Relaxed point defects in Zr3N (R-3c)

Each is one defect in a periodic cell, named by the atoms that it adds and removes. Nearby atoms may have rearranged, and its site needn't be the most stable one. Unless it was free, the lattice is the bulk crystal's, which may come from another functional.

One interstitial H atom (HN8Zr24), relaxed in r2SCAN with the lattice free:
33
Lattice="5.6669 3.2718 -5.2561 0 6.5436 5.2561 11.3338 6.5436 5.2561" pbc="T T T"
Zr 4.681 4.975 -1.355
Zr 7.517 6.465 -1.355
Zr 0.862 1.634 1.268
Zr 3.828 3.345 1.276
Zr 6.663 4.827 1.282
Zr 3.689 6.534 1.282
Zr 9.356 6.541 1.276
Zr 6.654 8.256 1.282
Zr 12.321 8.253 1.275
Zr 9.494 9.736 1.275
Zr 15.157 9.73 1.276
N 8.505 8.182 2.591
Zr 4.812 4.903 3.902
Zr 1.849 6.615 3.907
Zr 7.514 6.615 3.902
Zr 4.681 8.099 3.902
Zr 10.332 8.086 3.905
Zr 7.645 9.809 3.907
Zr 13.331 9.804 3.905
Zr 10.343 11.542 3.904
Zr 13.18 13.008 3.907
N 5.669 6.539 5.217
H 11.336 9.811 5.166
N 8.5 11.448 5.218
N 14.172 11.447 5.218
Zr 6.525 8.171 6.531
Zr 9.492 9.882 6.524
Zr 12.319 11.372 6.524
N 5.674 9.805 7.847
N 14.162 14.717 7.847
N 11.336 9.811 7.86
Zr 10.476 11.448 9.157
N 11.335 13.08 10.474

O in place of one N atom (N11OZr36), relaxed in r2SCAN:
48
Lattice="2.836 8.1868 -5.2393 8.5079 1.6374 5.2393 8.5079 -1.6374 -5.2393" pbc="T T T"
Zr 9.483 6.473 -9.158
N 8.508 4.915 -7.86
Zr 7.525 3.353 -6.552
Zr 10.36 4.836 -6.553
Zr 13.329 6.555 -6.552
Zr 10.484 1.638 -6.541
Zr 7.653 6.555 -6.548
N 5.678 3.277 -5.238
N 11.35 3.28 -5.237
Zr 9.377 0.02 -3.917
Zr 6.668 1.708 -3.936
Zr 12.337 1.714 -3.924
Zr 3.83 3.202 -3.924
Zr 9.504 3.203 -3.928
Zr 15.176 3.202 -3.931
Zr 6.535 4.911 -3.928
Zr 12.206 4.92 -3.927
Zr 3.844 6.615 -3.917
Zr 9.501 6.63 -3.928
Zr 15.169 6.63 -3.927
Zr 6.66 8.119 -3.932
Zr 12.337 8.116 -3.92
N 2.847 1.641 -2.615
N 8.515 1.643 -2.621
N 14.183 1.644 -2.616
N 5.678 6.547 -2.62
N 11.347 6.55 -2.614
Zr 1.872 0.083 -1.318
Zr 7.525 0.077 -1.314
Zr 13.203 0.072 -1.303
Zr 4.693 1.564 -1.308
Zr 10.36 1.562 -1.306
Zr 16.019 1.577 -1.319
Zr 7.655 3.273 -1.308
Zr 13.328 3.281 -1.308
Zr 4.686 4.991 -1.303
Zr 10.357 4.99 -1.307
Zr 7.524 6.478 -1.311
Zr 13.196 6.485 -1.3
Zr 10.486 8.173 -1.317
O 0.007 0.004 0.002
N 5.68 0.001 0.002
N 11.345 0.004 0.002
N 8.512 4.913 0.002
Zr 6.533 1.637 1.316
Zr 12.209 1.638 1.312
Zr 9.502 3.357 1.318
Zr 9.379 6.556 1.305

One interstitial He atom (HeN12Zr36), relaxed in r2SCAN with the lattice free:
49
Lattice="0.0004 9.8335 -0.0007 -8.5167 4.9164 0.0003 -2.8398 -1.6398 10.5231" pbc="T T T"
Zr -1.838 3.35 1.31
Zr -4.681 4.846 1.31
Zr -7.634 6.555 1.311
Zr -2.055 6.555 1.31
Zr -4.683 8.258 1.309
Zr -7.47 9.677 1.31
Zr -1.838 9.758 1.309
He -8.503 11.468 1.312
Zr -4.805 11.47 1.31
Zr -7.472 13.261 1.309
N -5.652 3.271 2.635
N -8.514 8.179 2.636
N -2.831 8.208 2.635
Zr -3.815 3.201 3.942
Zr -6.523 4.914 3.944
Zr -9.494 6.626 3.947
Zr -3.821 6.628 3.941
Zr -6.651 8.113 3.945
Zr -3.692 9.829 3.944
Zr -9.367 9.822 3.96
Zr -6.649 11.544 3.963
Zr -9.497 13.038 3.963
N -2.831 1.635 5.256
N -5.665 6.556 5.258
N -8.504 11.469 5.262
Zr -1.841 0.076 6.569
Zr -4.677 1.562 6.572
Zr -7.647 3.281 6.575
Zr -1.969 3.274 6.565
Zr -4.681 4.993 6.568
Zr -7.515 6.476 6.572
Zr -1.837 6.477 6.571
Zr -4.808 8.196 6.575
Zr -7.513 9.906 6.578
N -8.508 4.914 7.886
N -2.828 4.913 7.881
N -5.664 9.834 7.887
Zr -3.813 -0.074 9.199
Zr -6.529 1.635 9.201
Zr -3.82 3.344 9.18
Zr -9.493 3.353 9.202
Zr -6.658 4.837 9.2
Zr -9.364 6.547 9.198
Zr -3.689 6.558 9.179
Zr -6.654 8.265 9.196
Zr -9.486 9.753 9.183
N -2.84 -1.63 10.508
N -5.67 3.26 10.508
N -8.489 8.193 10.506

One interstitial S atom (N16SZr48), relaxed in r2SCAN with the lattice free:
65
Lattice="5.6892 9.8539 0 5.6892 -9.8539 0 0 26.2772 -10.5382" pbc="T T T"
N 5.694 16.445 -10.535
N 2.864 21.337 -10.535
N 8.516 21.342 -10.535
N 5.691 26.277 -10.524
Zr 9.287 23.023 -9.286
Zr 1.076 24.791 -9.286
Zr 6.712 31.018 -9.286
Zr 3.831 16.385 -9.22
Zr 6.556 18.084 -9.2
Zr 3.853 19.771 -9.2
Zr 9.5 19.758 -9.22
Zr 6.666 21.268 -9.2
Zr 3.744 22.981 -9.22
Zr 6.669 24.725 -9.192
Zr 3.859 26.207 -9.192
Zr 6.547 27.9 -9.192
S 5.691 13.139 -8.053
N 5.669 9.842 -7.881
N 2.848 14.807 -7.881
N 5.691 19.708 -7.884
N 2.869 24.621 -7.881
Zr 7.546 9.754 -6.56
Zr 1.833 13.225 -6.56
Zr 7.696 16.437 -6.56
Zr 4.691 18.15 -6.556
Zr 7.541 19.621 -6.556
Zr 4.842 21.353 -6.556
Zr 4.7 8.279 -6.547
Zr 4.799 11.436 -6.493
Zr 7.612 13.217 -6.493
Zr 10.396 14.71 -6.547
Zr 4.663 14.763 -6.493
Zr 1.979 16.427 -6.547
N 5.702 3.281 -5.245
N 2.838 8.205 -5.245
N 8.534 8.222 -5.245
N 5.691 13.139 -5.152
Zr 6.692 1.71 -3.938
Zr 3.867 3.204 -3.914
Zr 6.56 4.93 -3.931
Zr 3.838 6.636 -3.931
Zr 9.518 6.672 -3.914
Zr 0.983 8.132 -3.938
Zr 6.676 8.141 -3.931
Zr 3.689 9.832 -3.914
Zr 9.399 9.866 -3.938
Zr 6.688 11.565 -3.927
Zr 3.83 13.062 -3.927
Zr 6.556 14.789 -3.927
N 5.673 -3.286 -2.613
N 8.546 1.627 -2.613
N 2.855 1.659 -2.613
N 5.691 6.569 -2.624
Zr 4.696 -4.85 -1.294
Zr 7.517 -3.37 -1.328
Zr 4.82 -1.635 -1.293
Zr 1.86 0.104 -1.328
Zr 7.543 0.063 -1.293
Zr 4.711 1.572 -1.293
Zr 10.39 1.563 -1.294
Zr 1.989 3.287 -1.294
Zr 7.698 3.266 -1.328
Zr 4.692 5.012 -1.311
Zr 7.54 6.483 -1.311
Zr 4.842 8.213 -1.311

One interstitial B atom (BN16Zr48), relaxed in r2SCAN with the lattice free:
65
Lattice="5.6773 9.8335 0 5.6774 -9.8335 0 0 26.2226 -10.5202" pbc="T T T"
Zr 6.673 21.212 -9.253
Zr 1.006 24.671 -9.253
Zr 6.522 27.867 -9.253
Zr 6.54 18.023 -9.224
Zr 3.833 19.74 -9.226
Zr 3.701 22.947 -9.226
Zr 9.394 22.941 -9.236
Zr 6.659 24.647 -9.236
Zr 3.835 26.15 -9.224
Zr 9.503 26.163 -9.236
Zr 3.826 29.577 -9.224
Zr 6.667 31.063 -9.226
N 8.519 24.584 -7.982
N 5.692 19.679 -7.91
N 2.825 24.589 -7.91
N 5.684 29.484 -7.91
Zr 4.844 11.453 -6.6
Zr 1.872 13.174 -6.58
Zr 7.522 13.177 -6.607
Zr 4.69 14.699 -6.58
Zr 1.961 16.377 -6.58
Zr 7.665 16.39 -6.595
Zr 4.695 18.133 -6.6
Zr 10.364 18.107 -6.595
Zr 1.863 19.59 -6.607
Zr 7.527 19.586 -6.595
Zr 4.816 21.316 -6.607
Zr 4.661 24.498 -6.6
N 5.686 13.111 -5.28
N 2.839 18.034 -5.28
N 8.519 18.028 -5.275
N 5.676 22.94 -5.28
B 2.841 14.75 -5.13
Zr 6.5 4.891 -3.951
Zr 3.835 6.646 -3.964
Zr 9.506 6.678 -3.951
Zr 6.649 8.147 -3.963
Zr 3.686 9.829 -3.964
Zr 9.374 9.854 -3.974
Zr 0.978 11.516 -3.963
Zr 6.69 11.54 -3.974
Zr 3.873 13.015 -3.951
Zr 9.492 13.022 -3.974
Zr 6.574 14.754 -3.963
Zr 6.681 17.942 -3.964
N 8.499 1.648 -2.642
N 5.698 6.568 -2.642
N 8.519 11.472 -2.649
N 5.682 16.367 -2.642
Zr 4.69 -4.833 -1.304
Zr 4.835 -1.643 -1.328
Zr 7.519 0.067 -1.345
Zr 4.684 1.568 -1.334
Zr 1.98 3.27 -1.334
Zr 7.667 3.274 -1.304
Zr 4.687 5.006 -1.328
Zr 1.863 6.476 -1.345
Zr 7.522 6.476 -1.304
Zr 4.818 8.207 -1.345
Zr 7.536 9.911 -1.334
Zr 4.68 11.387 -1.328
N 5.681 -0.003 -0.027
N 2.843 4.919 -0.027
N 8.519 4.917 -0.012
N 5.677 9.834 -0.027

One interstitial Cl atom (ClN16Zr48), relaxed in r2SCAN with the lattice free:
65
Lattice="5.6881 9.852 0 5.6881 -9.852 0 0 26.272 -10.5365" pbc="T T T"
N 5.698 16.451 -10.531
N 2.869 21.324 -10.531
N 8.504 21.337 -10.531
N 5.69 26.272 -10.52
Zr 9.272 23.003 -9.289
Zr 1.068 24.804 -9.289
Zr 6.731 31.009 -9.289
Zr 3.832 16.378 -9.222
Zr 6.561 18.083 -9.2
Zr 3.851 19.761 -9.2
Zr 9.5 19.758 -9.222
Zr 6.659 21.269 -9.2
Zr 3.739 22.977 -9.222
Zr 6.673 24.715 -9.194
Zr 3.85 26.2 -9.194
Zr 6.548 27.902 -9.194
Cl 5.69 13.136 -8.04
N 5.668 9.853 -7.879
N 2.859 14.797 -7.879
N 8.544 14.758 -7.879
N 5.69 19.704 -7.878
Zr 4.695 8.279 -6.55
Zr 7.541 9.757 -6.555
Zr 1.839 13.223 -6.555
Zr 10.395 14.703 -6.55
Zr 1.982 16.427 -6.55
Zr 7.691 16.428 -6.555
Zr 4.689 18.145 -6.554
Zr 7.541 19.616 -6.554
Zr 4.841 21.35 -6.554
Zr 4.791 11.417 -6.473
Zr 7.629 13.216 -6.473
Zr 4.652 14.775 -6.473
N 5.707 3.283 -5.243
N 2.837 8.196 -5.243
N 8.527 8.225 -5.243
N 5.69 13.136 -5.17
Zr 6.69 1.708 -3.939
Zr 3.868 3.205 -3.919
Zr 6.558 4.932 -3.928
Zr 3.84 6.635 -3.928
Zr 9.514 6.671 -3.919
Zr 0.982 8.132 -3.939
Zr 6.673 8.137 -3.928
Zr 3.69 9.828 -3.919
Zr 9.399 9.864 -3.939
Zr 6.69 11.567 -3.931
Zr 3.832 13.055 -3.931
Zr 6.549 14.786 -3.931
N 5.669 -3.285 -2.618
N 2.856 1.661 -2.618
N 5.69 6.568 -2.618
N 2.857 11.476 -2.618
Zr 4.692 -4.852 -1.3
Zr 7.513 -3.363 -1.33
Zr 4.822 -1.635 -1.295
Zr 1.866 0.103 -1.33
Zr 7.541 0.066 -1.295
Zr 4.708 1.569 -1.295
Zr 10.392 1.561 -1.3
Zr 1.988 3.291 -1.3
Zr 7.691 3.261 -1.33
Zr 4.694 5.012 -1.297
Zr 7.536 6.483 -1.297
Zr 4.841 8.209 -1.297

One interstitial O atom (N16OZr48), relaxed in r2SCAN with the lattice free:
65
Lattice="5.6682 9.8176 0 5.6682 -9.8176 0 0 26.1802 -10.4977" pbc="T T T"
Zr 3.819 16.301 -9.187
Zr 6.532 18.005 -9.209
Zr 3.829 19.718 -9.211
Zr 6.669 21.196 -9.21
Zr 3.686 22.908 -9.211
Zr 9.378 22.906 -9.187
Zr 0.986 24.628 -9.21
Zr 6.65 24.607 -9.187
Zr 3.818 26.105 -9.209
Zr 6.523 27.808 -9.21
Zr 3.828 29.522 -9.209
Zr 6.663 31.006 -9.211
N 5.679 19.644 -7.896
N 2.825 24.546 -7.896
N 8.505 24.544 -7.927
N 5.674 29.441 -7.896
Zr 4.825 11.437 -6.594
Zr 1.847 13.173 -6.557
Zr 7.505 13.166 -6.592
Zr 4.677 14.646 -6.557
Zr 1.986 16.36 -6.557
Zr 7.637 16.366 -6.585
Zr 4.691 18.093 -6.594
Zr 10.353 18.064 -6.585
Zr 1.853 19.549 -6.592
Zr 7.524 19.566 -6.585
Zr 4.82 21.281 -6.592
Zr 4.662 24.467 -6.594
N 5.657 13.096 -5.264
N 2.838 17.984 -5.264
N 8.505 17.999 -5.265
N 5.683 22.916 -5.264
O 2.837 14.726 -5.167
Zr 6.585 4.925 -3.965
Zr 3.824 6.624 -3.954
Zr 3.692 9.815 -3.954
Zr 9.358 9.815 -3.964
Zr 6.659 11.535 -3.964
Zr 9.498 13.012 -3.964
Zr 3.783 13.055 -3.965
Zr 3.811 16.381 -3.965
Zr 6.663 17.923 -3.954
Zr 6.65 8.12 -3.934
Zr 0.983 11.515 -3.934
Zr 6.545 14.727 -3.934
N 5.662 6.529 -2.653
N 2.855 11.454 -2.653
N 8.505 11.454 -2.65
N 5.661 16.379 -2.653
Zr 4.813 -1.638 -1.321
Zr 7.515 0.08 -1.329
Zr 4.679 1.557 -1.335
Zr 1.984 3.271 -1.335
Zr 7.648 3.275 -1.337
Zr 4.684 4.985 -1.321
Zr 10.348 4.984 -1.337
Zr 1.845 6.466 -1.329
Zr 7.518 6.467 -1.337
Zr 4.818 8.18 -1.329
Zr 7.515 9.898 -1.335
Zr 4.681 11.379 -1.321
N 5.673 -0.004 -0.017
N 2.839 4.913 -0.017
N 8.505 4.909 -0.024
N 5.666 9.817 -0.017

One interstitial P atom (N16PZr48), relaxed in r2SCAN with the lattice free:
65
Lattice="5.694 9.8622 0 5.694 -9.8622 0 0 26.2992 -10.5354" pbc="T T T"
N 5.696 26.299 -10.522
Zr 9.262 23.061 -9.288
Zr 1.109 24.83 -9.288
Zr 6.718 31.006 -9.288
Zr 3.841 16.394 -9.207
Zr 6.56 18.104 -9.203
Zr 3.861 19.787 -9.203
Zr 9.508 19.783 -9.207
Zr 6.668 21.283 -9.203
Zr 3.739 22.996 -9.207
Zr 6.665 24.752 -9.185
Zr 3.872 26.235 -9.185
Zr 6.552 27.912 -9.185
P 5.696 13.15 -8.092
N 5.675 9.833 -7.875
N 2.835 14.826 -7.875
N 5.696 19.724 -7.883
N 2.885 24.652 -7.875
Zr 7.555 9.759 -6.56
Zr 1.83 13.235 -6.56
Zr 7.703 16.455 -6.56
Zr 4.696 18.166 -6.555
Zr 7.546 19.638 -6.555
Zr 4.847 21.369 -6.555
Zr 4.707 8.282 -6.541
Zr 4.807 11.451 -6.498
Zr 7.612 13.228 -6.498
Zr 10.406 14.726 -6.541
Zr 4.67 14.769 -6.498
Zr 1.976 16.44 -6.541
N 5.702 3.28 -5.244
N 2.84 8.217 -5.244
N 8.546 8.227 -5.244
N 5.696 13.15 -5.146
Zr 3.871 3.206 -3.907
Zr 6.566 4.932 -3.93
Zr 3.839 6.643 -3.93
Zr 9.526 6.679 -3.907
Zr 0.981 8.137 -3.937
Zr 6.684 8.149 -3.93
Zr 3.691 9.839 -3.907
Zr 9.407 9.877 -3.937
Zr 1.006 11.573 -3.937
Zr 6.695 11.575 -3.921
Zr 3.833 13.072 -3.921
Zr 6.56 14.802 -3.921
N 5.677 -3.287 -2.609
N 8.552 1.627 -2.609
N 2.859 1.66 -2.609
N 5.696 6.575 -2.625
Zr 4.704 -4.854 -1.288
Zr 7.52 -3.378 -1.328
Zr 4.819 -1.635 -1.288
Zr 1.859 0.109 -1.328
Zr 7.55 0.058 -1.288
Zr 4.719 1.577 -1.288
Zr 10.396 1.568 -1.288
Zr 1.989 3.286 -1.288
Zr 7.709 3.269 -1.328
Zr 4.692 5.018 -1.32
Zr 7.546 6.484 -1.32
Zr 4.85 8.223 -1.32
N 5.693 -9.847 -0.002
N 2.864 -4.935 -0.002
N 2.838 4.92 -0.002

One interstitial F atom (FN16Zr48), relaxed in r2SCAN with the lattice free:
65
Lattice="5.6741 9.8279 0 5.6741 -9.8279 0 0 26.2077 -10.5017" pbc="T T T"
N 2.831 21.306 -10.496
N 8.515 21.326 -10.499
N 5.681 26.202 -10.499
N 11.321 26.219 -10.499
Zr 6.667 14.836 -9.176
Zr 3.845 16.356 -9.151
Zr 6.522 18.031 -9.179
Zr 3.821 19.741 -9.178
Zr 9.498 19.748 -9.179
Zr 0.981 21.232 -9.178
Zr 6.659 21.22 -9.176
Zr 3.692 22.946 -9.178
Zr 9.386 22.904 -9.151
Zr 6.612 24.659 -9.151
Zr 3.823 26.14 -9.179
Zr 6.517 27.863 -9.176
N 5.67 9.835 -7.869
N 2.831 14.754 -7.864
N 8.5 14.756 -7.869
N 5.673 19.673 -7.869
Zr 4.674 8.282 -6.555
Zr 7.519 9.769 -6.563
Zr 4.814 11.476 -6.563
Zr 7.518 13.187 -6.563
Zr 4.683 14.679 -6.578
Zr 10.349 14.676 -6.563
Zr 1.971 16.395 -6.578
Zr 7.653 16.395 -6.555
Zr 4.679 18.111 -6.563
Zr 7.516 19.586 -6.555
Zr 4.805 21.307 -6.563
Zr 7.515 23.017 -6.578
N 5.67 3.296 -5.255
N 5.661 13.114 -5.255
N 2.838 18.025 -5.255
N 2.831 8.202 -5.243
Zr 6.666 8.13 -3.953
Zr 0.978 11.559 -3.953
Zr 6.525 14.746 -3.953
Zr 3.822 3.209 -3.936
Zr 6.524 4.932 -3.94
Zr 3.818 6.645 -3.923
Zr 9.501 6.64 -3.94
Zr 0.99 8.127 -3.923
Zr 3.687 9.835 -3.923
Zr 9.359 9.841 -3.936
Zr 6.661 11.558 -3.936
Zr 3.817 13.036 -3.94
N 2.831 1.651 -2.621
N 8.492 1.664 -2.622
N 11.338 6.546 -2.622
N 5.687 6.57 -2.622
Zr 4.795 -1.629 -1.331
Zr 1.836 0.087 -1.309
Zr 7.514 0.128 -1.342
Zr 4.683 1.57 -1.309
Zr 1.975 3.294 -1.309
Zr 7.638 3.298 -1.315
Zr 4.69 4.991 -1.331
Zr 10.35 4.989 -1.315
Zr 1.809 6.467 -1.342
Zr 7.529 6.492 -1.315
Zr 4.845 8.184 -1.342
Zr 4.683 11.417 -1.331
F 8.506 -1.625 -0.087

One interstitial C atom (CN16Zr48), relaxed in r2SCAN with the lattice free:
65
Lattice="5.6707 9.822 0 5.6707 -9.822 0 0 26.192 -10.5162" pbc="T T T"
N 8.506 21.271 -10.51
N 0.037 26.171 -10.51
N 8.515 31.056 -10.51
Zr 3.869 16.26 -9.206
Zr 6.547 17.984 -9.194
Zr 3.841 19.689 -9.194
Zr 6.67 21.18 -9.194
Zr 3.687 22.87 -9.206
Zr 9.381 22.905 -9.208
Zr 1.015 24.596 -9.208
Zr 6.649 24.614 -9.162
Zr 3.86 26.108 -9.162
Zr 6.549 27.776 -9.162
Zr 3.832 29.545 -9.206
Zr 6.663 30.996 -9.208
N 2.844 14.714 -7.878
N 0.013 19.608 -7.878
N 5.686 19.618 -7.873
N 2.861 24.532 -7.878
C 5.686 26.166 -7.78
Zr 4.73 8.194 -6.577
Zr 4.84 11.444 -6.579
Zr 1.878 13.114 -6.553
Zr 7.517 13.15 -6.579
Zr 4.702 14.616 -6.579
Zr 1.942 16.336 -6.577
Zr 7.628 16.346 -6.553
Zr 4.691 18.07 -6.567
Zr 7.524 19.53 -6.567
Zr 1.881 19.572 -6.553
Zr 4.843 21.253 -6.567
Zr 4.716 24.501 -6.577
N 2.855 8.158 -5.252
N 0.014 13.074 -5.252
N 5.686 13.07 -5.256
N 2.848 17.978 -5.252
Zr 3.849 3.172 -3.93
Zr 6.541 4.883 -3.919
Zr 3.839 6.601 -3.919
Zr 6.678 8.082 -3.919
Zr 3.704 9.788 -3.93
Zr 9.378 9.805 -3.94
Zr 1.013 11.505 -3.94
Zr 6.672 11.514 -3.938
Zr 3.845 12.994 -3.938
Zr 6.541 14.702 -3.938
Zr 3.835 16.428 -3.93
Zr 6.668 17.9 -3.94
N 2.857 1.614 -2.629
N 5.686 6.522 -2.618
N 2.851 11.426 -2.629
N 5.68 16.347 -2.629
Zr 4.697 -4.865 -1.311
Zr 4.804 -1.667 -1.309
Zr 7.548 0.031 -1.309
Zr 4.706 1.558 -1.309
Zr 1.99 3.25 -1.311
Zr 7.679 3.246 -1.331
Zr 4.696 4.96 -1.31
Zr 1.853 6.433 -1.331
Zr 7.534 6.446 -1.31
Zr 4.828 8.16 -1.31
Zr 7.526 9.886 -1.331
Zr 4.701 11.359 -1.311
N 5.686 -0.026 -0.072
